Relaxed structures from a DFT study of these cases:
- MoCl5 adsorbed on a full inhibitor layer of (dimethylamino)trimethylsilane (bound by SiMe3(NMe2) → SiC3H9* + C2H6N*; 0.7 per nm²) on dried amorphous SiO2, with strained, exposed Si and 1.4 free OH per nm²
- the reaction MoCl5 → MoCl4* + Cl* at a full inhibitor layer of (dimethylamino)trimethylsilane (bound by SiMe3(NMe2) → SiC3H9* + C2H6N*; 0.7 per nm²) on dried amorphous SiO2, with strained, exposed Si and 1.4 free OH per nm²
- the reaction [C2H6N]* + MoCl5 → Cl* + [C2H6N]MoCl4 at a full inhibitor layer of (dimethylamino)trimethylsilane (bound by SiMe3(NMe2) → SiC3H9* + C2H6N*; 0.7 per nm²) on dried amorphous SiO2, with strained, exposed Si and 1.4 free OH per nm²

They can include metastable forms and reference structures, such as a clean host or a free molecule. Learned potentials proposed many of the starting structures, and made any amorphous part.

A slab (C5Cl5H23MoNO58Si30, net moment 1 μB), relaxed in r2SCAN+rVV10 with the first 34 atoms held:
123
Lattice="12.0481 0 0 -0.1842 12.0409 0 0 0 27.5" pbc="T T F"
H 6.495 8.504 6
H 1.397 2.37 6.221
H 5.891 4.253 6.189
H 11.44 11.547 6.235
O 0.269 11.591 6.618
O 0.771 2.226 6.933
O 8.161 3.645 7.092
H 10.633 4.226 7.212
Si 6.606 3.958 7.436
Si 6.571 8.685 7.449
Si 0.771 0.764 7.654
O 7.192 10.182 7.743
H 2.94 4.14 7.884
Si 9.444 3.98 8.027
O 5.941 2.668 8.148
O 7.549 7.546 8.092
O 5.076 8.57 8.086
O 2.237 0.405 8.21
O 6.488 5.182 8.481
O 9.145 0.083 8.704
O 11.695 0.874 8.784
O 9.067 5.368 8.81
O 3.884 10.753 8.875
O 9.703 2.679 8.951
Si 7.654 6.183 8.968
Si 7.948 10.878 9
Si 3.326 0.06 9.347
Si 10.2 1.178 9.301
Si 4.285 9.267 9.312
O 8.806 9.659 9.647
O 2.968 8.441 9.835
O 6.863 11.426 10.101
O 5.329 9.28 10.562
O 2.308 11.819 10.685
Si 3.09 4.314 9.33
O 3.159 5.904 9.503
Si 5.373 2.485 9.629
O 4.471 1.151 9.663
O 4.431 3.724 10.017
O 1.865 3.625 10.128
O 6.692 2.552 10.542
O 7.346 6.395 10.548
Si 2.867 7.035 10.588
O 10.436 1.147 10.893
O 1.386 6.757 11.195
Si 9.078 9.454 11.258
O 11.787 3.38 11.467
Si 1.347 3.36 11.635
O 10.539 10.033 11.578
O 9.127 3.243 11.702
O 4.056 7.136 11.692
Si 7.098 11.577 11.721
Si 7.714 2.439 11.757
O 8.958 7.936 11.797
O 8.138 0.888 11.911
Si 10.545 2.443 11.86
Si 7.663 6.971 12.03
Si 5 8.444 11.972
Si 1.933 0.301 12.095
O 7.99 10.3 12.116
O 1.934 1.937 12.183
O 0.234 11.855 12.257
O 6.398 7.867 12.543
O 1.762 4.607 12.619
Si 1.147 6.128 12.674
Si 11.319 10.701 12.815
O 5.884 11.761 12.795
O 4.203 9.41 13.004
O 6.938 2.867 13.084
O 7.968 5.821 13.136
O 11.673 6.052 13.237
O 2.608 11.604 13.24
O 10.845 1.978 13.373
O 0.15 9.509 13.462
O 1.849 7.258 13.629
O 10.297 11.435 13.859
Si 3.379 10.398 14.005
Si 1.065 8.507 14.348
Si 10.26 0.905 14.438
Si 7.463 2.412 14.549
Si 5.865 11.873 14.457
O 8.744 1.423 14.683
Si 8.244 5.463 14.715
Si 11.356 6.231 14.847
O 2.294 9.485 14.855
O 4.442 11.217 14.927
O 6.238 1.394 15.002
O 9.778 5.925 15.04
H 8.842 8.674 15
O 7.053 10.975 15.031
Cl 2.835 2.461 15.102
O 7.934 3.88 15.127
O -0.049 7.711 15.275
O 0.081 5.115 15.737
O 7.307 6.369 15.672
H -0.112 11.206 15.747
N 11.083 0.977 15.935
H 6.445 6.026 15.924
H 9.861 9.785 15.917
H 0.986 5.33 15.998
H 5.673 8.487 16.046
C 8.975 9.15 15.975
Cl 3.453 5.48 16.149
H 1.09 0.548 16.202
C 0.097 0.083 16.33
H 10.135 2.784 16.444
Si 7.465 10.139 16.408
H 11.871 2.757 16.743
H 9.164 8.361 16.705
C 10.959 2.153 16.776
C 6.016 9.079 16.898
Mo 3.545 3.287 17.03
H 5.181 9.69 17.247
H 8.838 0.02 17.402
H 11.865 11.866 17.391
Cl 5.703 3.665 17.543
H 6.29 8.383 17.694
C 7.845 11.4 17.728
H 10.779 1.857 17.816
Cl 3.676 1.173 17.946
H 6.971 12.019 17.948
Cl 2.02 3.88 18.556
H 8.158 10.923 18.66

A slab (C5Cl5H23MoNO58Si30, net moment 1 μB), relaxed in r2SCAN+rVV10 with the first 34 atoms held:
123
Lattice="12.0481 0 0 -0.1842 12.0409 0 0 0 27.5" pbc="T T F"
H 6.495 8.504 6
H 1.397 2.37 6.221
H 5.891 4.253 6.189
H 11.44 11.547 6.235
O 0.269 11.591 6.618
O 0.771 2.226 6.933
O 8.161 3.645 7.092
H 10.633 4.226 7.212
Si 6.606 3.958 7.436
Si 6.571 8.685 7.449
Si 0.771 0.764 7.654
O 7.192 10.182 7.743
H 2.94 4.14 7.884
Si 9.444 3.98 8.027
O 5.941 2.668 8.148
O 7.549 7.546 8.092
O 5.076 8.57 8.086
O 2.237 0.405 8.21
O 6.488 5.182 8.481
O 9.145 0.083 8.704
O 11.695 0.874 8.784
O 9.067 5.368 8.81
O 3.884 10.753 8.875
O 9.703 2.679 8.951
Si 7.654 6.183 8.968
Si 7.948 10.878 9
Si 3.326 0.06 9.347
Si 10.2 1.178 9.301
Si 4.285 9.267 9.312
O 8.806 9.659 9.647
O 2.968 8.441 9.835
O 6.863 11.426 10.101
O 5.329 9.28 10.562
O 2.308 11.819 10.685
Si 3.091 4.308 9.331
O 3.163 5.899 9.496
Si 5.375 2.483 9.63
O 4.472 1.151 9.663
O 4.435 3.723 10.018
O 1.873 3.612 10.133
O 6.697 2.549 10.539
O 7.339 6.4 10.544
Si 2.872 7.031 10.58
O 10.433 1.143 10.894
O 1.393 6.754 11.183
Si 9.08 9.451 11.256
O 11.793 3.367 11.472
Si 1.354 3.35 11.643
O 10.545 10.023 11.576
O 9.128 3.238 11.71
O 4.062 7.13 11.685
Si 7.097 11.573 11.722
Si 7.712 2.438 11.76
O 8.958 7.933 11.794
O 8.133 0.886 11.917
Si 10.546 2.438 11.863
Si 7.66 6.972 12.024
Si 5.001 8.44 11.97
Si 1.936 0.297 12.101
O 7.997 10.301 12.116
O 1.94 1.931 12.201
O 0.235 11.849 12.26
O 6.4 7.872 12.542
O 1.763 4.606 12.615
Si 1.144 6.123 12.658
Si 11.321 10.692 12.813
O 5.879 11.748 12.794
O 4.197 9.397 13.005
O 6.928 2.867 13.082
O 7.962 5.813 13.116
O 11.653 6.067 13.173
O 2.601 11.587 13.246
O 10.842 1.969 13.378
O 0.143 9.505 13.479
O 1.842 7.248 13.622
O 10.287 11.426 13.852
Si 3.373 10.38 14.008
Si 10.236 0.894 14.421
Si 1.057 8.486 14.351
Si 7.447 2.411 14.549
Si 5.858 11.865 14.456
O 8.727 1.412 14.675
Si 8.231 5.46 14.696
Si 11.339 6.215 14.781
H 8.803 8.645 14.913
O 2.289 9.465 14.862
O 4.437 11.203 14.93
O 6.23 1.383 14.998
O 9.756 5.96 15.011
O 7.045 10.968 15.034
O 7.959 3.872 15.115
O -0.067 7.681 15.263
O 0.129 5.029 15.493
O 7.256 6.349 15.627
H 11.853 11.154 15.746
H 9.847 9.722 15.838
N 11.042 0.948 15.942
C 8.956 9.095 15.897
H 5.671 8.443 16.012
H 6.548 5.88 16.085
Cl 2.712 2.582 16.263
H 0.982 0.442 16.389
H 10.177 2.798 16.425
H 0.316 5.062 16.442
Si 7.466 10.088 16.377
C 11.842 12.033 16.387
H 9.15 8.286 16.602
C 10.929 2.103 16.795
H 11.894 2.637 16.849
C 6.013 9.031 16.866
Cl 3.202 6.326 17.011
Cl 5.505 4.075 17.147
H 5.18 9.64 17.223
H 11.627 11.716 17.414
H 8.701 11.963 17.399
Mo 3.239 4.19 17.698
H 6.289 8.328 17.655
C 7.895 11.301 17.728
H 10.676 1.804 17.819
H 7.039 11.926 17.995
Cl 1.012 4.412 18.429
H 8.228 10.789 18.634
Cl 3.794 3.707 19.817

A slab (C5H23NO58Si30), relaxed in r2SCAN+rVV10 with the first 34 atoms held:
117
Lattice="12.0481 0 0 -0.1842 12.0409 0 0 0 27.5" pbc="T T F"
H 6.495 8.504 6
H 1.397 2.37 6.221
H 5.891 4.253 6.189
H 11.44 11.547 6.235
O 0.269 11.591 6.618
O 0.771 2.226 6.933
O 8.161 3.645 7.092
H 10.633 4.226 7.212
Si 6.606 3.958 7.436
Si 6.571 8.685 7.449
Si 0.771 0.764 7.654
O 7.192 10.182 7.743
H 2.94 4.14 7.884
Si 9.444 3.98 8.027
O 5.941 2.668 8.148
O 7.549 7.546 8.092
O 5.076 8.57 8.086
O 2.237 0.405 8.21
O 6.488 5.182 8.481
O 9.145 0.083 8.704
O 11.695 0.874 8.784
O 9.067 5.368 8.81
O 3.884 10.753 8.875
O 9.703 2.679 8.951
Si 7.654 6.183 8.968
Si 7.948 10.878 9
Si 3.326 0.06 9.347
Si 10.2 1.178 9.301
Si 4.285 9.267 9.312
O 8.806 9.659 9.647
O 2.968 8.441 9.835
O 6.863 11.426 10.101
O 5.329 9.28 10.562
O 2.308 11.819 10.685
Si 3.088 4.309 9.332
O 3.153 5.9 9.503
Si 5.374 2.484 9.63
O 4.472 1.151 9.662
O 4.433 3.724 10.016
O 1.868 3.618 10.135
O 6.694 2.553 10.54
O 7.341 6.398 10.547
Si 2.867 7.034 10.585
O 10.432 1.14 10.892
O 1.385 6.766 11.194
Si 9.079 9.457 11.258
O 11.789 3.364 11.472
Si 1.348 3.349 11.642
O 10.538 10.035 11.581
O 9.13 3.238 11.702
O 4.058 7.133 11.688
Si 7.097 11.576 11.721
Si 7.715 2.44 11.757
O 8.957 7.937 11.798
O 8.132 0.887 11.913
Si 10.544 2.429 11.871
Si 7.663 6.971 12.025
Si 5.001 8.441 11.97
Si 1.938 0.301 12.1
O 7.986 10.298 12.117
O 1.945 1.935 12.197
O 0.241 11.85 12.259
O 6.399 7.869 12.548
O 1.755 4.608 12.619
Si 1.138 6.125 12.665
Si 11.314 10.708 12.819
O 5.877 11.754 12.792
O 4.204 9.398 13.008
O 6.936 2.873 13.081
O 7.962 5.826 13.135
O 11.66 6.056 13.218
O 2.614 11.595 13.239
O 10.84 1.968 13.379
O 0.139 9.503 13.465
O 1.841 7.241 13.638
O 10.294 11.44 13.859
Si 3.378 10.389 14.004
Si 1.055 8.501 14.343
Si 10.261 0.909 14.473
Si 7.455 2.413 14.547
Si 5.857 11.879 14.451
O 8.732 1.426 14.677
Si 8.224 5.448 14.713
Si 11.339 6.221 14.827
H 8.808 8.65 14.857
O 2.291 9.472 14.852
O 4.446 11.2 14.931
O 6.229 1.392 14.996
O 9.764 5.921 15.03
O 7.051 10.984 15.029
O 7.917 3.88 15.136
O -0.056 7.692 15.273
H 0.047 11.329 15.632
O 0.044 5.082 15.71
O 7.21 6.252 15.683
H 7.262 7.21 15.701
H 9.841 9.747 15.746
C 8.965 9.103 15.841
N 11.028 0.943 15.973
H 0.944 5.264 15.985
H 5.633 8.486 16.033
H 1.075 0.724 16.235
C 0.145 0.144 16.301
Si 7.495 10.117 16.361
H 9.966 2.647 16.608
H 9.212 8.312 16.553
C 10.838 2.057 16.891
H 11.703 2.728 16.895
C 6.045 9.056 16.87
H 5.236 9.688 17.244
H -0.119 11.8 17.325
H 8.781 11.939 17.39
H 6.31 8.349 17.66
C 7.965 11.293 17.723
H 10.682 1.685 17.911
H 7.124 11.927 18.013
H 8.301 10.755 18.613

A slab (C5H23NO58Si30), relaxed in r2SCAN+rVV10 with the first 34 atoms held:
117
Lattice="12.0481 0 0 -0.1842 12.0409 0 0 0 27.5" pbc="T T F"
H 6.495 8.504 6
H 1.397 2.37 6.221
H 5.891 4.253 6.189
H 11.44 11.547 6.235
O 0.269 11.591 6.618
O 0.771 2.226 6.933
O 8.161 3.645 7.092
H 10.633 4.226 7.212
Si 6.606 3.958 7.436
Si 6.571 8.685 7.449
Si 0.771 0.764 7.654
O 7.192 10.182 7.743
H 2.94 4.14 7.884
Si 9.444 3.98 8.027
O 5.941 2.668 8.148
O 7.549 7.546 8.092
O 5.076 8.57 8.086
O 2.237 0.405 8.21
O 6.488 5.182 8.481
O 9.145 0.083 8.704
O 11.695 0.874 8.784
O 9.067 5.368 8.81
O 3.884 10.753 8.875
O 9.703 2.679 8.951
Si 7.654 6.183 8.968
Si 7.948 10.878 9
Si 3.326 0.06 9.347
Si 10.2 1.178 9.301
Si 4.285 9.267 9.312
O 8.806 9.659 9.647
O 2.968 8.441 9.835
O 6.863 11.426 10.101
O 5.329 9.28 10.562
O 2.308 11.819 10.685
Si 3.089 4.308 9.332
O 3.147 5.899 9.507
Si 5.375 2.484 9.63
O 4.471 1.152 9.663
O 4.435 3.726 10.017
O 1.871 3.613 10.135
O 6.697 2.552 10.537
O 7.34 6.398 10.546
Si 2.863 7.036 10.587
O 10.432 1.14 10.893
O 1.382 6.77 11.2
Si 9.078 9.454 11.258
O 11.79 3.366 11.469
Si 1.349 3.348 11.642
O 10.538 10.031 11.583
O 9.132 3.237 11.706
O 4.054 7.133 11.69
Si 7.097 11.575 11.721
Si 7.717 2.438 11.756
O 8.955 7.935 11.799
O 8.133 0.885 11.913
Si 10.547 2.429 11.871
Si 7.66 6.972 12.025
Si 4.999 8.442 11.969
Si 1.937 0.3 12.101
O 7.986 10.296 12.116
O 1.944 1.934 12.2
O 0.24 11.848 12.257
O 6.393 7.863 12.545
O 1.758 4.608 12.618
Si 1.139 6.125 12.67
Si 11.313 10.707 12.82
O 5.878 11.754 12.792
O 4.202 9.399 13.007
O 6.933 2.874 13.076
O 7.952 5.814 13.128
O 11.663 6.054 13.228
O 2.613 11.595 13.241
O 10.85 1.969 13.379
O 0.142 9.503 13.464
O 1.844 7.24 13.644
O 10.294 11.443 13.857
Si 3.38 10.391 14.005
Si 1.058 8.504 14.345
Si 10.266 0.911 14.471
Si 7.452 2.414 14.542
Si 5.865 11.872 14.452
O 8.741 1.448 14.672
Si 8.23 5.461 14.706
Si 11.338 6.229 14.834
O 2.294 9.473 14.854
O 4.449 11.201 14.931
O 6.232 1.391 14.995
O 9.763 5.923 15.027
H 8.862 8.688 14.958
O 7.06 10.981 15.026
O 7.878 3.895 15.139
O -0.05 7.697 15.278
O 0.036 5.093 15.728
O 7.321 6.403 15.663
H -0.021 11.275 15.679
H 6.43 6.112 15.858
C 9.002 9.154 15.937
H 9.888 9.788 15.881
N 11.029 0.946 15.972
H 0.917 5.3 16.042
H 5.674 8.533 16.051
C 0.097 0.097 16.341
H 1.055 0.634 16.3
Si 7.503 10.149 16.39
H 10.013 2.69 16.569
H 9.19 8.357 16.659
C 10.85 2.066 16.883
H 11.74 2.703 16.917
C 6.057 9.092 16.909
H 5.242 9.704 17.304
H 8.912 0.004 17.359
H 11.831 11.764 17.363
H 6.353 8.371 17.675
C 7.92 11.397 17.71
H 10.644 1.701 17.896
H 7.061 12.027 17.958
H 8.254 10.909 18.63

A slab (C5Cl5H23MoNO58Si30, net moment 1 μB), relaxed in r2SCAN+rVV10 with the first 34 atoms held:
123
Lattice="12.0481 0 0 -0.1842 12.0409 0 0 0 27.5" pbc="T T F"
H 6.495 8.504 6
H 1.397 2.37 6.221
H 5.891 4.253 6.189
H 11.44 11.547 6.235
O 0.269 11.591 6.618
O 0.771 2.226 6.933
O 8.161 3.645 7.092
H 10.633 4.226 7.212
Si 6.606 3.958 7.436
Si 6.571 8.685 7.449
Si 0.771 0.764 7.654
O 7.192 10.182 7.743
H 2.94 4.14 7.884
Si 9.444 3.98 8.027
O 5.941 2.668 8.148
O 7.549 7.546 8.092
O 5.076 8.57 8.086
O 2.237 0.405 8.21
O 6.488 5.182 8.481
O 9.145 0.083 8.704
O 11.695 0.874 8.784
O 9.067 5.368 8.81
O 3.884 10.753 8.875
O 9.703 2.679 8.951
Si 7.654 6.183 8.968
Si 7.948 10.878 9
Si 3.326 0.06 9.347
Si 10.2 1.178 9.301
Si 4.285 9.267 9.312
O 8.806 9.659 9.647
O 2.968 8.441 9.835
O 6.863 11.426 10.101
O 5.329 9.28 10.562
O 2.308 11.819 10.685
Si 3.05 4.316 9.348
Si 5.355 2.496 9.621
O 3.021 5.897 9.605
O 4.456 1.163 9.66
O 4.417 3.744 10.003
O 1.839 3.601 10.142
O 6.685 2.532 10.509
O 7.284 6.41 10.527
Si 2.826 7.075 10.661
O 10.444 1.147 10.895
Si 9.107 9.411 11.264
O 11.728 3.411 11.446
O 1.372 6.946 11.377
Si 1.282 3.391 11.646
Si 7.687 2.412 11.737
O 9.08 3.241 11.677
O 4.043 7.155 11.735
O 10.568 9.948 11.696
Si 7.135 11.545 11.718
O 8.93 7.881 11.78
O 8.142 0.872 11.897
Si 10.503 2.456 11.859
Si 7.595 6.962 12.013
Si 5.004 8.461 11.955
Si 1.944 0.329 12.103
O 8.033 10.277 12.108
O 1.844 1.958 12.19
O 0.309 11.738 12.37
O 6.395 7.925 12.549
O 1.664 4.673 12.618
Si 0.975 6.165 12.744
O 5.962 11.661 12.838
O 4.209 9.486 12.894
Si 11.265 10.71 12.945
O 6.849 2.814 13.027
O 11.442 5.923 13.03
O 7.703 5.765 13.096
O 2.77 11.777 13.215
O 10.801 2.012 13.369
O -0.014 9.548 13.809
O 1.422 7.219 13.936
Si 3.485 10.506 13.906
O 10.21 11.534 13.869
Si 10.164 1.009 14.483
Si 7.237 2.373 14.537
Si 10.833 5.711 14.53
Si 5.94 11.782 14.49
O 9.523 4.796 14.584
Si 7.937 5.197 14.623
Si 1.12 8.693 14.555
O 8.64 1.567 14.664
O 2.426 9.599 14.715
O 6.109 1.301 14.98
O 4.541 11.111 14.953
Cl 10.181 7.572 15.132
O 7.246 3.839 15.22
O 7.152 10.988 15.174
O 11.89 5.04 15.529
H 7.75 7.195 15.58
H 0.054 11.568 15.606
O 7.449 6.292 15.703
H 0.681 5.421 15.833
N 10.913 1.075 15.989
H 9.73 10.185 16.031
H 0.973 1.024 16.217
O 0.715 8.454 16.157
C 0.096 0.367 16.287
H 9.718 2.661 16.687
H 6.29 8.441 16.684
Si 7.429 10.673 16.799
Cl 2.439 6.124 16.918
C 10.628 2.126 16.956
H 11.442 2.857 17.004
C 9.214 10.183 16.991
C 6.247 9.333 17.314
H 5.223 9.71 17.262
H -0.121 11.998 17.303
H 7.891 1.01 17.437
H 9.324 9.193 17.439
H 9.733 10.892 17.638
H 6.226 0.491 17.728
C 7.271 0.178 17.782
Mo 1.191 7.918 17.808
H 10.493 1.691 17.953
H 6.434 9.015 18.342
H 7.515 0.006 18.833
Cl 11.869 6.43 18.781
Cl 3.083 8.527 18.86
Cl 0.106 9.623 18.91

A slab (C5Cl5H23MoNO58Si30, net moment 1 μB), relaxed in r2SCAN+rVV10 with the first 34 atoms held:
123
Lattice="12.0481 0 0 -0.1842 12.0409 0 0 0 27.5" pbc="T T F"
H 6.495 8.504 6
H 1.397 2.37 6.221
H 5.891 4.253 6.189
H 11.44 11.547 6.235
O 0.269 11.591 6.618
O 0.771 2.226 6.933
O 8.161 3.645 7.092
H 10.633 4.226 7.212
Si 6.606 3.958 7.436
Si 6.571 8.685 7.449
Si 0.771 0.764 7.654
O 7.192 10.182 7.743
H 2.94 4.14 7.884
Si 9.444 3.98 8.027
O 5.941 2.668 8.148
O 7.549 7.546 8.092
O 5.076 8.57 8.086
O 2.237 0.405 8.21
O 6.488 5.182 8.481
O 9.145 0.083 8.704
O 11.695 0.874 8.784
O 9.067 5.368 8.81
O 3.884 10.753 8.875
O 9.703 2.679 8.951
Si 7.654 6.183 8.968
Si 7.948 10.878 9
Si 3.326 0.06 9.347
Si 10.2 1.178 9.301
Si 4.285 9.267 9.312
O 8.806 9.659 9.647
O 2.968 8.441 9.835
O 6.863 11.426 10.101
O 5.329 9.28 10.562
O 2.308 11.819 10.685
Si 3.055 4.32 9.347
Si 5.357 2.494 9.622
O 3.047 5.903 9.596
O 4.459 1.16 9.661
O 4.417 3.739 10.005
O 1.839 3.619 10.144
O 6.69 2.532 10.507
O 7.289 6.405 10.531
Si 2.829 7.072 10.657
O 10.446 1.15 10.895
Si 9.105 9.414 11.263
O 1.375 6.918 11.362
O 11.732 3.412 11.452
Si 1.287 3.397 11.649
Si 7.691 2.413 11.735
O 9.084 3.242 11.684
O 4.04 7.16 11.74
O 10.564 9.962 11.685
Si 7.135 11.547 11.718
O 8.933 7.883 11.777
O 8.147 0.872 11.894
Si 10.508 2.455 11.862
Si 7.601 6.962 12.015
Si 5.006 8.463 11.957
Si 1.946 0.335 12.101
O 8.029 10.277 12.108
O 1.855 1.963 12.184
O 0.306 11.755 12.364
O 6.396 7.92 12.548
O 1.672 4.668 12.63
Si 0.993 6.163 12.751
O 5.963 11.672 12.839
O 4.22 9.494 12.898
Si 11.266 10.72 12.933
O 6.849 2.813 13.024
O 11.456 5.929 13.038
O 7.722 5.771 13.107
O 2.77 11.781 13.213
O 10.803 2.01 13.373
O -0.005 9.554 13.779
O 1.461 7.247 13.902
Si 3.489 10.514 13.906
O 10.213 11.53 13.871
Si 10.166 1.004 14.486
Si 7.243 2.375 14.533
Si 10.822 5.802 14.53
Si 1.127 8.701 14.526
Si 5.939 11.792 14.491
O 9.542 4.845 14.634
Si 7.945 5.209 14.638
O 8.642 1.565 14.659
O 2.427 9.606 14.706
O 6.114 1.309 14.985
Cl 10.097 7.666 15.039
O 4.54 11.123 14.955
O 7.266 3.84 15.216
O 7.149 10.994 15.175
O -0.03 5.317 15.486
H 0.034 11.544 15.64
O 7.43 6.284 15.724
H 7.757 7.183 15.65
N 10.904 1.068 15.996
O 0.682 8.462 16.126
H 9.691 10.175 16.101
C 0.062 0.333 16.33
H 0.953 0.974 16.303
H 6.197 8.412 16.342
H -0.068 5.495 16.44
H 9.729 2.682 16.665
Si 7.348 10.585 16.79
C 10.621 2.127 16.952
H 11.455 2.836 17.018
C 9.152 10.192 17.049
C 6.214 9.151 17.145
H 5.189 9.51 17.261
H 11.851 11.952 17.339
H 9.299 9.232 17.548
H 7.678 0.872 17.633
H 6.007 0.293 17.7
H 9.616 10.962 17.668
C 7.05 0.002 17.844
Cl 2.467 10.261 17.822
Mo 1.085 8.422 17.871
H 10.458 1.704 17.95
H 6.492 8.633 18.066
Cl 11.763 6.558 18.344
Cl 2.857 7.172 18.456
H 6.996 11.792 18.901
Cl 11.872 9.528 19.388

A slab (C5H23NO58Si30), relaxed in r2SCAN+rVV10 with the first 34 atoms held:
117
Lattice="12.0481 0 0 -0.1842 12.0409 0 0 0 27.5" pbc="T T F"
H 6.495 8.504 6
H 1.397 2.37 6.221
H 5.891 4.253 6.189
H 11.44 11.547 6.235
O 0.269 11.591 6.618
O 0.771 2.226 6.933
O 8.161 3.645 7.092
H 10.633 4.226 7.212
Si 6.606 3.958 7.436
Si 6.571 8.685 7.449
Si 0.771 0.764 7.654
O 7.192 10.182 7.743
H 2.94 4.14 7.884
Si 9.444 3.98 8.027
O 5.941 2.668 8.148
O 7.549 7.546 8.092
O 5.076 8.57 8.086
O 2.237 0.405 8.21
O 6.488 5.182 8.481
O 9.145 0.083 8.704
O 11.695 0.874 8.784
O 9.067 5.368 8.81
O 3.884 10.753 8.875
O 9.703 2.679 8.951
Si 7.654 6.183 8.968
Si 7.948 10.878 9
Si 3.326 0.06 9.347
Si 10.2 1.178 9.301
Si 4.285 9.267 9.312
O 8.806 9.659 9.647
O 2.968 8.441 9.835
O 6.863 11.426 10.101
O 5.329 9.28 10.562
O 2.308 11.819 10.685
Si 3.087 4.308 9.332
O 3.149 5.899 9.506
Si 5.375 2.484 9.63
O 4.472 1.151 9.662
O 4.434 3.725 10.016
O 1.869 3.614 10.135
O 6.696 2.554 10.539
O 7.339 6.398 10.546
Si 2.865 7.035 10.586
O 10.432 1.139 10.893
O 1.385 6.77 11.198
Si 9.079 9.456 11.257
O 11.789 3.363 11.473
Si 1.349 3.348 11.643
O 10.54 10.031 11.58
O 9.132 3.236 11.707
O 4.059 7.133 11.688
Si 7.097 11.576 11.72
Si 7.715 2.44 11.758
O 8.957 7.936 11.797
O 8.132 0.886 11.911
Si 10.546 2.427 11.873
Si 7.662 6.971 12.024
Si 5.001 8.441 11.969
Si 1.938 0.3 12.1
O 7.987 10.298 12.117
O 1.945 1.934 12.198
O 0.241 11.847 12.258
O 6.399 7.87 12.548
O 1.757 4.608 12.618
Si 1.14 6.124 12.667
Si 11.316 10.704 12.819
O 5.877 11.754 12.791
O 4.204 9.397 13.009
O 6.933 2.873 13.08
O 7.961 5.826 13.133
O 11.662 6.055 13.222
O 2.614 11.594 13.24
O 10.846 1.963 13.381
O 0.141 9.5 13.464
O 1.844 7.239 13.642
O 10.293 11.434 13.858
Si 3.378 10.389 14.005
Si 1.057 8.499 14.345
Si 5.858 11.879 14.45
Si 10.262 0.903 14.471
Si 7.456 2.413 14.545
O 8.733 1.426 14.667
Si 8.223 5.448 14.711
Si 11.338 6.221 14.83
H 8.819 8.665 14.834
O 2.292 9.472 14.853
O 4.447 11.2 14.93
O 6.231 1.391 14.997
O 9.762 5.923 15.029
O 7.053 10.983 15.024
O 7.921 3.879 15.134
O -0.055 7.693 15.274
O 0.038 5.083 15.717
O 7.203 6.248 15.678
H 7.215 7.207 15.664
H -0.041 11.251 15.693
C 8.963 9.092 15.833
H 9.848 9.728 15.77
N 11.022 0.933 15.974
H 0.935 5.268 16.003
H 5.605 8.509 16.011
C 0.086 0.08 16.346
H 1.047 0.61 16.297
Si 7.495 10.109 16.353
H 10.036 2.705 16.545
H 9.187 8.28 16.529
C 10.854 2.063 16.876
H 11.758 2.678 16.919
C 6.04 9.051 16.857
H 5.244 9.682 17.261
H 11.821 11.759 17.373
H 8.801 11.909 17.392
H 6.307 8.319 17.623
C 7.967 11.281 17.717
H 10.625 1.711 17.889
H 7.135 11.934 17.991
H 8.278 10.742 18.616
